Relaxed point defects in Ag2HgSnTe4 (I-42m)

Each is one defect in a periodic cell, named by the atoms that it adds and removes. Nearby atoms may have rearranged, and its site needn't be the most stable one. Unless it was free, the lattice is the bulk crystal's, which may come from another functional.

One Te vacancy (Ag12Hg6Sn6Te23, charge +2), relaxed in r2SCAN+rVV10:
47
Lattice="3.2163 -9.6488 -6.4413 3.2163 9.6488 -6.4413 9.6488 -3.2163 6.4413" pbc="T T T"
Ag 6.411 -3.194 -9.553
Te 7.992 -4.882 -8.146
Te 4.727 -1.63 -8.12
Te 11.138 -1.527 -8.128
Te 4.934 4.711 -8.098
Sn 6.411 -6.467 -6.484
Hg 9.722 -3.398 -6.517
Sn 12.829 -0.028 -6.503
Sn 5.907 -0.641 -5.842
Te 14.412 -1.64 -4.858
Te 4.776 7.912 -4.85
Te 8.099 -7.875 -4.784
Te 11.354 -4.862 -4.755
Te 4.989 -4.721 -4.832
Te 8.282 -1.49 -4.836
Te 11.311 1.549 -4.751
Te 4.892 1.633 -4.752
Te 7.973 4.835 -4.731
Ag 6.738 -9.931 -3.795
Ag 2.955 -6.079 -3.781
Ag 6.503 -2.948 -3.312
Ag 3.201 0.04 -3.268
Ag 12.846 -3.165 -3.205
Ag 9.697 -6.339 -3.138
Ag 9.684 0.105 -3.07
Ag 12.925 3.122 -3.132
Ag 6.47 3.188 -3.127
Ag 9.558 6.452 -3.135
Te 11.19 -8.127 -1.736
Te 8.077 -4.647 -1.744
Te 4.769 -1.594 -1.673
Te 1.599 1.638 -1.704
Te 11.207 4.759 -1.723
Te 11.233 -1.621 -1.65
Te 8.039 1.625 -1.582
Sn 3.238 -3.257 -0.052
Hg 12.7 -6.539 0.001
Sn 9.667 -3.176 0.038
Hg 12.797 0.03 -0.003
Sn 9.688 3.195 0.01
Hg 6.411 -0.049 0.067
Hg 6.869 -5.997 0.345
Te 11.201 -4.815 1.696
Te 8.036 -1.682 1.72
Te 11.27 1.661 1.709
Ag 9.658 -0.008 3.149
Hg 9.652 -3.256 6.346

One Te vacancy (Ag12Hg6Sn6Te23, charge +1, atomic moments summing to 0.7 μB), relaxed in r2SCAN+rVV10:
47
Lattice="3.2163 -9.6488 -6.4413 3.2163 9.6488 -6.4413 9.6488 -3.2163 6.4413" pbc="T T T"
Ag 6.398 -3.201 -9.553
Te 4.777 -1.559 -8.152
Te 7.988 -4.865 -8.128
Te 11.115 -1.576 -8.116
Te 4.926 4.73 -8.094
Sn 6.406 -6.467 -6.496
Sn 12.801 -0.052 -6.521
Hg 9.582 -3.332 -6.407
Hg 3.223 3.188 -6.367
Sn 5.518 -0.967 -5.477
Te 4.96 -4.722 -4.87
Te 14.39 -1.643 -4.857
Te 8.24 -1.407 -4.861
Te 8.089 -7.886 -4.793
Te 11.333 -4.841 -4.79
Te 11.329 1.548 -4.752
Te 4.966 1.694 -4.756
Te 4.777 7.901 -4.847
Te 7.992 4.847 -4.739
Ag 6.759 -9.959 -3.789
Ag 2.919 -6.059 -3.796
Ag 6.527 -2.966 -3.311
Ag 3.251 0.055 -3.32
Ag 9.694 -6.33 -3.168
Ag 12.817 -3.172 -3.209
Ag 9.707 0.08 -3.087
Ag 12.935 3.145 -3.149
Ag 6.494 3.232 -3.098
Ag 9.576 6.459 -3.137
Te 11.151 -8.163 -1.771
Te 8.094 -4.647 -1.74
Te 4.795 -1.577 -1.652
Te 1.612 1.613 -1.718
Te 11.223 4.768 -1.718
Te 11.267 -1.593 -1.628
Te 8.08 1.64 -1.61
Hg 12.748 -6.497 -0.205
Sn 3.25 -3.247 -0.058
Sn 9.707 -3.174 0.028
Sn 9.693 3.21 0.016
Hg 6.467 -0.01 0.056
Hg 6.89 -5.996 0.347
Te 11.242 -4.842 1.655
Te 8.058 -1.686 1.706
Te 11.277 1.662 1.685
Ag 9.679 -0.009 3.146
Hg 9.665 -3.239 6.368

One Ag vacancy (Ag11Hg6Sn6Te24, charge -1), relaxed in r2SCAN+rVV10:
47
Lattice="3.2163 -9.6488 -6.4413 3.2163 9.6488 -6.4413 9.6488 -3.2163 6.4413" pbc="T T T"
Ag 6.431 -3.178 -9.66
Ag 9.561 0.125 -9.544
Te 5.057 4.718 -8.251
Te 7.753 1.717 -8.235
Te 8.006 -4.86 -8.116
Te 4.807 -1.589 -8.087
Te 11.257 -1.55 -8.126
Sn 6.461 -0.004 -6.471
Hg 9.567 3.105 -6.545
Hg 3.31 3.29 -6.538
Sn 6.376 6.41 -6.474
Sn 6.416 -6.411 -6.412
Hg 9.649 -3.22 -6.441
Sn 12.881 -0.038 -6.405
Hg 3.314 -3.314 -6.348
Hg 16.005 -3.119 -6.341
Te 8.014 -8.012 -4.765
Te 11.328 -4.842 -4.762
Te 8.004 -1.591 -4.751
Te 4.845 1.554 -4.798
Te 11.28 1.608 -4.797
Te 8.027 4.87 -4.812
Te 4.88 8.049 -4.769
Te 4.719 -5.103 -4.652
Te 14.58 -1.345 -4.634
Ag 6.335 -3.307 -3.358
Ag 12.956 -3.133 -3.319
Ag 6.434 3.22 -3.273
Ag 9.646 -6.412 -3.204
Ag 3.214 -0.028 -3.221
Ag 9.67 0.008 -3.207
Ag 9.649 6.442 -3.206
Ag 12.929 3.135 -3.112
Te 8.023 -4.779 -1.688
Te 4.804 -1.677 -1.682
Te 11.252 -1.657 -1.67
Te 1.649 1.626 -1.658
Te 8.057 1.647 -1.671
Te 11.263 4.815 -1.653
Te 11.219 -8.069 -1.644
Sn 9.661 -3.251 -0.013
Hg 6.41 -0.022 -0.004
Sn 9.67 3.211 -0.004
Te 11.269 1.622 1.645
Te 11.218 -4.839 1.672
Te 8.099 -1.644 1.661
Ag 9.661 0.008 3.24

One Hg vacancy (Ag12Hg5Sn6Te24, charge -2), relaxed in r2SCAN+rVV10:
47
Lattice="3.2163 -9.6488 -6.4413 3.2163 9.6488 -6.4413 9.6488 -3.2163 6.4413" pbc="T T T"
Ag 9.55 -0.094 -9.771
Ag 6.339 3.156 -9.766
Ag 6.507 -3.14 -9.745
Te 7.992 1.578 -8.155
Te 8 -4.831 -8.13
Te 4.846 -1.58 -8.137
Te 11.278 -1.527 -8.139
Te 4.879 4.855 -8.138
Sn 6.392 -6.495 -6.54
Hg 9.712 -3.238 -6.479
Sn 6.428 0 -6.458
Sn 12.886 -0.045 -6.36
Hg 9.62 3.179 -6.43
Sn 6.392 6.438 -6.363
Te 14.566 -1.703 -4.994
Te 4.719 8.116 -5.006
Te 7.979 -8.001 -4.771
Te 4.88 -4.888 -4.791
Te 11.321 -4.871 -4.772
Te 8.037 -1.57 -4.795
Te 4.832 1.564 -4.777
Te 11.316 1.627 -4.739
Te 8.068 4.878 -4.737
Ag 12.944 -3.13 -3.311
Ag 9.651 -6.439 -3.23
Ag 6.435 -3.212 -3.242
Ag 9.664 0.017 -3.206
Ag 6.43 3.223 -3.246
Ag 3.16 0.09 -3.116
Ag 12.808 3.321 -3.11
Ag 9.734 6.376 -3.088
Te 11.203 -8.1 -1.662
Te 8.063 -4.798 -1.668
Te 4.763 -1.673 -1.668
Te 11.247 -1.659 -1.673
Te 8.038 1.623 -1.654
Te 1.491 1.494 -1.468
Te 11.367 4.935 -1.431
Sn 9.701 3.245 -0.07
Hg 12.859 -6.462 -0.003
Sn 9.649 -3.222 0.016
Hg 6.39 -0.03 0.018
Hg 12.856 0.066 -0.006
Te 11.248 -4.781 1.693
Te 8.078 -1.644 1.698
Te 11.201 1.647 1.695
Ag 9.73 -0.067 3.307

One Sn vacancy (Ag12Hg6Sn5Te24, charge -4), relaxed in r2SCAN+rVV10:
47
Lattice="3.2163 -9.6488 -6.4413 3.2163 9.6488 -6.4413 9.6488 -3.2163 6.4413" pbc="T T T"
Hg 6.414 0.023 -12.81
Ag 9.579 0.118 -9.552
Ag 6.36 -3.113 -9.509
Ag 6.555 3.165 -9.53
Te 8.04 -4.854 -8.106
Te 11.241 -1.6 -8.107
Te 4.822 4.82 -8.082
Te 5.121 -1.294 -7.926
Te 7.75 1.312 -7.941
Hg 3.46 -3.029 -6.66
Hg 9.489 3.003 -6.714
Sn 12.852 -0.023 -6.453
Sn 6.432 -6.394 -6.441
Sn 6.426 6.423 -6.444
Hg 9.45 -3.09 -6.197
Hg 3.342 3.025 -6.182
Te 7.763 -1.37 -4.968
Te 5.069 1.328 -4.975
Te 8.013 -8.013 -4.777
Te 4.836 -4.849 -4.776
Te 11.327 -4.807 -4.774
Te 11.254 1.556 -4.803
Te 8.018 4.812 -4.812
Te 14.432 -1.541 -4.703
Te 4.873 8.016 -4.724
Ag 6.282 3.138 -3.367
Ag 6.541 -3.151 -3.32
Ag 9.555 -0.145 -3.348
Ag 3.296 0.113 -3.319
Ag 9.661 -6.395 -3.22
Ag 9.624 6.429 -3.23
Ag 12.943 -3.293 -3.073
Te 8.066 1.656 -1.776
Te 4.785 -1.646 -1.721
Te 11.227 -1.585 -1.66
Te 1.642 1.619 -1.661
Te 11.245 -8.031 -1.619
Te 8.026 -4.796 -1.637
Te 11.223 4.785 -1.646
Hg 6.437 0.032 -0.074
Sn 9.688 -3.231 -0.024
Sn 9.614 3.174 0.009
Te 8.077 -1.63 1.641
Te 11.256 -4.8 1.657
Te 11.281 1.685 1.68
Ag 9.65 -6.457 3.193
Ag 9.657 0.034 3.22

One Sn vacancy (Ag12Hg6Sn5Te24, charge -3, atomic moments summing to 0.7 μB), relaxed in r2SCAN+rVV10:
47
Lattice="3.2163 -9.6488 -6.4413 3.2163 9.6488 -6.4413 9.6488 -3.2163 6.4413" pbc="T T T"
Hg 6.42 0.014 -12.821
Ag 6.348 -3.109 -9.537
Ag 9.55 0.152 -9.546
Ag 6.597 3.124 -9.533
Te 8.024 -4.833 -8.13
Te 11.223 -1.574 -8.106
Te 4.857 4.802 -8.098
Te 5.108 -1.322 -7.896
Te 7.729 1.294 -7.859
Hg 3.407 -3.048 -6.657
Hg 9.5 3.016 -6.728
Sn 6.436 -6.406 -6.446
Sn 12.856 -0.027 -6.437
Sn 6.423 6.421 -6.438
Hg 3.345 3.038 -6.256
Hg 9.466 -3.074 -6.234
Te 7.773 -1.377 -4.922
Te 5.054 1.365 -4.92
Te 8.015 -8.007 -4.772
Te 4.828 -4.857 -4.797
Te 11.32 -4.794 -4.779
Te 11.259 1.567 -4.807
Te 8.044 4.826 -4.823
Te 14.45 -1.554 -4.706
Te 4.876 8.025 -4.721
Ag 6.33 3.181 -3.354
Ag 6.498 -3.17 -3.315
Ag 9.572 -0.114 -3.334
Ag 3.268 0.076 -3.318
Ag 9.672 -6.393 -3.22
Ag 12.871 3.173 -3.234
Ag 9.611 6.447 -3.214
Ag 12.961 -3.305 -3.075
Te 8.029 -4.789 -1.661
Te 4.779 -1.65 -1.714
Te 11.231 -1.607 -1.681
Te 1.644 1.619 -1.673
Te 8.071 1.659 -1.746
Te 11.229 4.793 -1.661
Te 11.235 -8.053 -1.635
Hg 6.43 0.015 -0.059
Sn 9.672 -3.232 -0.02
Sn 9.625 3.198 0.003
Te 11.243 -4.816 1.647
Te 8.079 -1.628 1.65
Te 11.288 1.674 1.662
Ag 9.667 0.035 3.214

One interstitial Te atom (Ag12Hg6Sn6Te25, charge -2), loosely relaxed in r2SCAN+rVV10:
49
Lattice="3.2163 -9.6488 -6.4413 3.2163 9.6488 -6.4413 9.6488 -3.2163 6.4413" pbc="T T T"
Ag 6.057 -3.138 -9.677
Ag 9.425 -0.514 -9.089
Te 7.914 -4.603 -8.245
Te 4.663 -1.49 -8.033
Te 5.246 5.076 -7.968
Te 7.997 1.522 -7.892
Te 11.443 -1.865 -7.827
Sn 7.068 -6.955 -6.829
Hg 3.438 3.463 -6.602
Sn 12.943 -0.034 -6.351
Hg 3.361 -9.446 -6.296
Hg 9.576 -3.371 -6.337
Sn 6.309 -0.007 -6.328
Hg 3.412 -3.414 -6.246
Te 5.05 -5.257 -5.064
Te 4.687 1.613 -4.753
Te 8.072 4.929 -4.77
Te 11.169 -5.083 -4.684
Te 7.971 -1.613 -4.743
Te 11.342 1.562 -4.714
Te 4.715 7.985 -4.657
Te 14.484 -1.551 -4.592
Te 7.172 -7.722 -4.038
Ag 6.422 -3.526 -3.524
Ag 6.239 3.418 -3.379
Ag 12.688 -3.235 -3.347
Ag 3.031 -0.081 -3.298
Ag 9.652 -0.069 -3.234
Ag 9.526 -6.637 -3.065
Ag 3.395 -6.37 -3.134
Ag 12.992 3.095 -3.082
Ag 9.846 6.205 -3.108
Te 4.902 -1.706 -2.119
Te 8.192 1.914 -1.987
Te 1.577 1.63 -1.767
Te 8.115 -4.711 -1.671
Te 11.269 -8.13 -1.611
Te 11.293 -1.557 -1.628
Te 11.454 4.764 -1.476
Hg 5.895 0.746 -0.895
Hg 6.551 -6.356 0.048
Sn 9.776 -3.247 0.015
Sn 9.671 3.228 -0.01
Sn 3.612 -2.674 0.179
Te 11.236 -4.996 1.577
Te 8.073 -1.799 1.609
Te 11.164 1.528 1.605
Te 5.44 -0.34 1.68
Ag 9.514 -0.066 3.129

One interstitial Ag atom (Ag13Hg6Sn6Te24, charge +1), relaxed in r2SCAN+rVV10:
49
Lattice="3.2163 -9.6488 -6.4413 3.2163 9.6488 -6.4413 9.6488 -3.2163 6.4413" pbc="T T T"
Ag 6.553 -3.107 -9.47
Te 8.074 -4.874 -8.075
Te 4.803 -1.563 -8.068
Te 11.211 -1.526 -8.103
Te 7.979 1.56 -8.106
Te 4.831 4.875 -8.138
Sn 6.423 -6.451 -6.475
Hg 9.617 -3.153 -6.399
Sn 6.437 -0.023 -6.414
Sn 12.857 -0.012 -6.442
Hg 9.655 3.119 -6.43
Hg 3.327 3.205 -6.437
Sn 6.422 6.423 -6.44
Te 8.005 -7.993 -4.765
Te 4.884 -4.866 -4.787
Te 14.51 -1.52 -4.786
Te 8.094 4.901 -4.812
Te 4.831 8.017 -4.808
Te 11.233 -4.835 -4.745
Te 8.056 -1.509 -4.698
Te 4.84 1.532 -4.736
Te 11.259 1.508 -4.73
Ag 12.979 -3.265 -3.387
Ag 6.391 3.319 -3.405
Ag 6.384 -9.626 -3.272
Ag 6.46 -3.216 -3.272
Ag 9.665 -6.464 -3.167
Ag 3.249 -6.383 -3.181
Ag 3.171 0.003 -3.159
Ag 9.57 6.422 -3.052
Ag 9.669 0.009 -2.98
Te 11.245 -8.149 -1.715
Te 8.009 -4.862 -1.705
Te 4.772 -1.682 -1.722
Te 1.581 1.708 -1.746
Te 7.986 1.759 -1.651
Te 11.279 4.811 -1.695
Te 11.3 -1.78 -1.64
Hg 12.851 -6.53 -0.028
Sn 9.638 -3.388 -0.009
Hg 6.287 -0.013 -0.026
Ag 9.683 0.023 0.004
Hg 0.023 0.053 -0.038
Sn 9.65 3.34 0.008
Te 8.003 -1.757 1.616
Te 11.279 -4.851 1.678
Te 11.331 1.795 1.669
Ag 9.639 0.021 2.971
Ag 9.628 -6.451 3.153

One interstitial Hg atom (Ag12Hg7Sn6Te24, charge +2), relaxed in r2SCAN+rVV10:
49
Lattice="3.2163 -9.6488 -6.4413 3.2163 9.6488 -6.4413 9.6488 -3.2163 6.4413" pbc="T T T"
Ag 9.541 0.014 -9.747
Ag 6.565 -3.085 -9.401
Te 4.836 4.911 -8.172
Te 8.108 -4.878 -8.066
Te 11.177 -1.494 -8.109
Te 7.966 1.557 -8.104
Te 4.785 -1.537 -8.047
Hg 3.255 -9.547 -6.486
Sn 6.418 -6.441 -6.495
Hg 9.611 -3.115 -6.39
Sn 6.451 -0.028 -6.395
Sn 12.857 -0.021 -6.444
Hg 9.656 3.063 -6.421
Hg 3.529 3.177 -6.442
Sn 6.421 6.424 -6.433
Te 4.876 -4.877 -4.801
Te 14.52 -1.511 -4.783
Te 8.138 4.921 -4.833
Te 4.786 7.995 -4.82
Te 7.968 -7.98 -4.747
Te 11.201 -4.809 -4.726
Te 8.051 -1.513 -4.662
Te 4.874 1.504 -4.667
Te 11.26 1.484 -4.713
Ag 12.995 -3.27 -3.421
Ag 6.416 3.367 -3.439
Ag 6.469 -3.261 -3.285
Ag 9.667 -6.481 -3.169
Ag 3.253 -6.378 -3.171
Ag 3.147 -0.026 -3.154
Ag 9.531 6.432 -3.004
Ag 9.675 -0.003 -2.947
Te 4.765 -1.724 -1.761
Te 1.59 1.718 -1.777
Te 11.244 -8.165 -1.732
Te 7.993 -4.91 -1.711
Te 11.31 4.86 -1.717
Te 11.328 -1.806 -1.587
Te 7.998 1.804 -1.613
Hg 12.86 -6.564 -0.056
Hg 6.122 0.005 -0.052
Sn 9.63 -3.475 -0.009
Hg 9.679 0.021 0.036
Sn 9.669 3.453 0.014
Te 7.959 -1.794 1.575
Te 11.365 1.837 1.637
Te 11.3 -4.886 1.671
Ag 9.634 0.017 2.948
Ag 9.604 -6.438 3.127

One interstitial Hg atom (Ag12Hg7Sn6Te24, charge +1, atomic moments summing to 0.7 μB), relaxed in r2SCAN+rVV10:
49
Lattice="3.2163 -9.6488 -6.4413 3.2163 9.6488 -6.4413 9.6488 -3.2163 6.4413" pbc="T T T"
Ag 9.537 0.026 -9.745
Ag 6.568 -3.091 -9.418
Te 4.852 4.9 -8.155
Te 8.105 -4.875 -8.07
Te 4.79 -1.546 -8.072
Te 11.185 -1.483 -8.119
Te 7.969 1.573 -8.097
Hg 3.277 -9.545 -6.475
Sn 6.435 -6.441 -6.488
Hg 9.628 -3.112 -6.401
Sn 6.453 -0.039 -6.408
Sn 12.859 -0.013 -6.443
Hg 9.654 3.097 -6.413
Hg 3.498 3.199 -6.391
Sn 6.435 6.421 -6.435
Te 7.979 -7.997 -4.758
Te 4.873 -4.877 -4.805
Te 14.507 -1.524 -4.783
Te 8.113 4.9 -4.804
Te 4.803 7.994 -4.818
Te 11.159 -4.785 -4.726
Te 8.052 -1.527 -4.69
Te 4.873 1.47 -4.683
Te 11.259 1.498 -4.72
Ag 12.97 -3.276 -3.412
Ag 6.387 3.337 -3.426
Ag 6.467 -3.253 -3.287
Ag 12.813 3.198 -3.275
Ag 9.658 -6.479 -3.168
Ag 3.243 -6.384 -3.186
Ag 3.133 -0.042 -3.171
Ag 9.67 -0.003 -2.987
Ag 9.53 6.427 -3.01
Te 4.761 -1.721 -1.762
Te 1.607 1.709 -1.761
Te 11.245 -8.156 -1.728
Te 7.985 -4.899 -1.703
Te 11.33 4.894 -1.712
Te 11.339 -1.783 -1.607
Te 7.956 1.766 -1.645
Hg 6.186 -0.01 -0.067
Hg 12.858 -6.538 -0.048
Sn 9.631 -3.429 -0.024
Hg 9.678 0.066 0.028
Sn 9.671 3.44 0.026
Te 7.957 -1.796 1.601
Te 11.269 -4.892 1.661
Te 11.417 1.78 1.663
Ag 9.646 0.018 2.98

One interstitial Sn atom (Ag12Hg6Sn7Te24, charge +2), relaxed in r2SCAN+rVV10:
49
Lattice="3.2163 -9.6488 -6.4413 3.2163 9.6488 -6.4413 9.6488 -3.2163 6.4413" pbc="T T T"
Ag 6.424 -3.198 -9.632
Ag 9.667 0.114 -9.443
Te 4.727 4.731 -8.206
Te 7.97 -4.893 -8.128
Te 4.853 -1.571 -8.116
Te 7.948 1.666 -8.06
Te 11.243 -1.637 -7.899
Sn 6.295 6.285 -6.566
Sn 6.357 -6.424 -6.455
Hg 3.247 -9.595 -6.409
Hg 3.239 -3.196 -6.429
Sn 6.434 -0.026 -6.433
Hg 9.453 -3.427 -6.268
Te 8.041 -7.923 -4.785
Te 4.87 -4.813 -4.765
Te 11.311 1.546 -4.774
Te 4.908 1.592 -4.762
Te 8.059 4.898 -4.805
Te 4.888 7.976 -4.755
Te 11.331 -4.862 -4.741
Te 8.024 -1.552 -4.735
Te 14.445 -1.603 -4.747
Ag 3.22 -6.408 -3.291
Ag 6.444 3.296 -3.27
Ag 9.666 -6.371 -3.163
Ag 12.863 -3.208 -3.176
Ag 6.399 -3.146 -3.205
Ag 9.704 -0.025 -3.212
Ag 3.231 0.065 -3.237
Ag 9.795 6.463 -3.008
Te 8.182 1.762 -1.812
Te 11.254 -8.022 -1.683
Te 8.014 -4.769 -1.698
Te 11.201 -1.67 -1.653
Te 4.721 -1.624 -1.665
Te 1.614 1.632 -1.689
Te 11.358 4.761 -1.631
Hg 6.57 0.188 -0.245
Sn 9.75 -9.607 0.017
Hg 6.527 -6.475 -0.015
Sn 9.65 -3.284 -0.013
Hg 12.835 -0.094 0.032
Sn 9.701 3.238 0.02
Te 8.155 -1.557 1.636
Te 11.276 -4.766 1.673
Te 11.28 1.648 1.664
Sn 4.944 -1.506 1.816
Ag 9.681 -6.434 3.124
Ag 9.699 0.077 3.248

One interstitial Sn atom (Ag12Hg6Sn7Te24, charge +1, atomic moments summing to 0.6 μB), relaxed in r2SCAN+rVV10:
49
Lattice="3.2163 -9.6488 -6.4413 3.2163 9.6488 -6.4413 9.6488 -3.2163 6.4413" pbc="T T T"
Ag 6.391 -3.192 -9.652
Ag 9.639 0.078 -9.467
Te 7.968 -4.861 -8.155
Te 4.76 4.751 -8.188
Te 4.846 -1.563 -8.111
Te 7.968 1.665 -8.068
Te 11.247 -1.64 -7.912
Sn 6.342 6.321 -6.535
Hg 3.283 -9.576 -6.414
Sn 6.362 -6.377 -6.442
Hg 3.249 -3.185 -6.417
Sn 6.445 -0.014 -6.439
Hg 3.213 3.147 -6.416
Hg 9.48 -3.4 -6.301
Te 8.008 -7.945 -4.787
Te 14.446 -1.621 -4.766
Te 11.289 1.539 -4.781
Te 4.883 1.564 -4.761
Te 8.063 4.847 -4.792
Te 4.85 7.983 -4.76
Te 11.31 -4.884 -4.749
Te 4.832 -4.798 -4.746
Te 8.001 -1.576 -4.739
Ag 3.203 -6.432 -3.285
Ag 6.415 3.27 -3.268
Ag 9.643 -6.403 -3.175
Ag 6.378 -3.155 -3.176
Ag 12.859 -3.223 -3.203
Ag 9.695 -0.055 -3.225
Ag 3.213 0.031 -3.223
Ag 9.776 6.439 -3.025
Te 8.2 1.769 -1.828
Te 11.268 -8 -1.68
Te 8.038 -4.765 -1.701
Te 11.24 -1.658 -1.663
Te 1.629 1.662 -1.698
Te 4.762 -1.58 -1.622
Te 11.367 4.778 -1.633
Hg 6.619 0.264 -0.168
Sn 9.753 -9.598 0.014
Hg 6.535 -6.444 -0.007
Sn 9.689 -3.277 0.003
Sn 9.716 3.248 0.012
Te 8.122 -1.576 1.628
Te 11.279 -4.817 1.689
Te 11.259 1.625 1.663
Sn 4.969 -1.492 1.791
Ag 9.659 -6.461 3.144
Ag 9.66 0.055 3.242

Te in place of one Ag atom (Ag11Hg6Sn6Te25, charge +3), loosely relaxed in r2SCAN+rVV10:
48
Lattice="3.2163 -9.6488 -6.4413 3.2163 9.6488 -6.4413 9.6488 -3.2163 6.4413" pbc="T T T"
Ag 6.461 -3.206 -9.596
Te 8.004 -4.847 -8.064
Te 4.847 -1.584 -8.127
Te 11.253 -1.61 -8.022
Te 8.19 1.362 -8.004
Te 4.572 4.942 -7.963
Sn 6.514 -6.579 -6.489
Sn 6.4 -0.107 -6.367
Hg 9.655 -3.301 -6.349
Te 4.875 -4.726 -5.002
Te 14.508 -1.636 -4.912
Te 8.135 -7.972 -4.746
Te 11.422 -4.784 -4.739
Te 7.988 -1.682 -4.717
Te 11.235 1.528 -4.702
Te 4.929 1.604 -4.744
Te 8.038 4.831 -4.735
Te 4.925 7.943 -4.715
Ag 6.599 -9.698 -3.328
Te 3.227 -6.304 -3.211
Ag 9.757 -6.327 -3.226
Ag 12.938 -3.108 -3.159
Ag 9.528 -0.015 -3.185
Ag 3.232 0.091 -3.211
Ag 6.434 3.262 -3.166
Ag 6.344 -3.267 -3.132
Te 11.232 -8.105 -1.754
Te 8.047 -4.855 -1.693
Te 11.127 -1.673 -1.716
Te 4.744 -1.61 -1.686
Te 1.569 1.696 -1.736
Te 11.171 4.843 -1.658
Te 8.027 1.653 -1.647
Hg 12.546 -6.192 -0.211
Hg 0.326 -0.289 -0.224
Sn 9.598 -9.548 -0.044
Sn 3.291 -3.241 0.014
Sn 9.575 -3.243 -0.007
Hg 6.445 -0.039 -0.009
Sn 9.647 3.18 0.005
Hg 6.506 -6.371 0.092
Hg 12.674 -0.285 0.134
Te 11.215 -4.716 1.715
Te 8.053 -1.638 1.663
Te 11.323 1.683 1.654
Ag 9.532 -6.333 3.137
Ag 9.658 0.053 3.068
Ag 6.401 -3.15 3.234

Te in place of one Ag atom (Ag11Hg6Sn6Te25, charge +1), loosely relaxed in r2SCAN+rVV10:
48
Lattice="3.2163 -9.6488 -6.4413 3.2163 9.6488 -6.4413 9.6488 -3.2163 6.4413" pbc="T T T"
Ag 6.43 -3.169 -9.629
Te 7.973 -4.881 -8.163
Te 4.735 -1.587 -8.189
Te 11.185 -1.618 -8.221
Te 4.737 4.866 -7.886
Te 8.326 1.322 -7.677
Sn 6.389 -6.515 -6.557
Hg 9.618 -3.257 -6.495
Hg 15.861 -3.167 -6.477
Sn 12.772 -0.078 -6.536
Sn 6.329 -0.182 -6.395
Sn 6.423 6.53 -6.336
Te 4.92 -4.682 -5.015
Te 8.014 -7.959 -4.821
Te 11.355 -4.794 -4.835
Te 14.569 -1.294 -4.843
Te 4.883 1.553 -4.764
Te 4.735 8.101 -4.797
Te 8.04 -1.631 -4.748
Te 11.332 1.472 -4.7
Te 7.982 4.895 -4.701
Ag 13.045 -3.09 -3.48
Ag 6.393 -9.599 -3.361
Ag 9.657 -6.327 -3.329
Ag 6.431 -3.201 -3.179
Ag 3.21 0.018 -3.222
Ag 6.439 3.19 -3.194
Ag 9.703 6.429 -3.168
Ag 9.645 -0.062 -3.149
Te 3.878 -6.032 -2.498
Te 11.082 -8.13 -1.819
Te 11.238 -1.779 -1.753
Te 8.034 -4.84 -1.689
Te 4.747 -1.647 -1.68
Te 1.542 1.584 -1.735
Te 8.037 1.582 -1.674
Te 11.263 4.687 -1.732
Hg 12.608 -6.452 -0.198
Sn 9.613 -3.254 -0.026
Hg 6.396 -0.048 0.007
Sn 9.632 3.176 -0.042
Hg 12.635 -0.25 0.127
Hg 6.64 -6.261 0.295
Te 11.252 -4.784 1.637
Te 8.068 -1.656 1.648
Te 11.251 1.665 1.665
Ag 9.75 -6.504 3.131
Ag 9.649 0.019 3.161

Te in place of one Ag atom (Ag11Hg6Sn6Te25, charge +2, atomic moments summing to 0.6 μB), relaxed in r2SCAN+rVV10:
48
Lattice="3.2163 -9.6488 -6.4413 3.2163 9.6488 -6.4413 9.6488 -3.2163 6.4413" pbc="T T T"
Ag 6.485 -3.194 -9.59
Te 4.885 -1.518 -8.156
Te 8.088 -4.857 -8.136
Te 11.123 -1.514 -8.095
Te 7.923 1.625 -8.072
Te 4.562 4.947 -7.796
Sn 6.596 -6.575 -6.543
Hg 9.661 -3.28 -6.367
Sn 6.468 -0.065 -6.371
Hg 9.669 3.121 -6.374
Sn 6.495 6.35 -6.336
Hg 3.107 2.941 -6.225
Te 5.045 -4.675 -5.144
Te 14.485 -1.695 -5.041
Te 8.139 -8.001 -4.754
Te 11.428 -4.765 -4.737
Te 7.999 -1.678 -4.7
Te 4.929 1.505 -4.666
Te 11.287 1.518 -4.674
Te 8.123 4.821 -4.703
Te 4.967 7.992 -4.67
Te 2.904 -5.968 -3.713
Ag 9.745 -6.33 -3.251
Ag 6.404 -9.459 -3.223
Ag 12.947 -3.045 -3.165
Ag 3.196 -0.02 -3.187
Ag 9.579 -0.034 -3.171
Ag 6.504 3.21 -3.214
Ag 12.783 3.287 -3.199
Ag 9.566 6.576 -3.154
Ag 6.369 -3.301 -3.105
Te 11.202 -8.115 -1.74
Te 8.039 -4.898 -1.659
Te 1.61 1.663 -1.728
Te 11.13 4.867 -1.659
Te 4.731 -1.684 -1.64
Te 11.164 -1.667 -1.63
Te 8.053 1.615 -1.612
Hg 12.651 -6.23 -0.253
Hg 0.373 -0.379 -0.256
Sn 9.552 -9.606 -0.057
Sn 9.597 -3.305 0.014
Hg 6.444 -0.105 0
Sn 9.669 3.174 0.039
Te 11.225 -4.821 1.699
Te 8.083 -1.681 1.684
Te 11.299 1.672 1.724
Ag 9.649 0.023 3.122
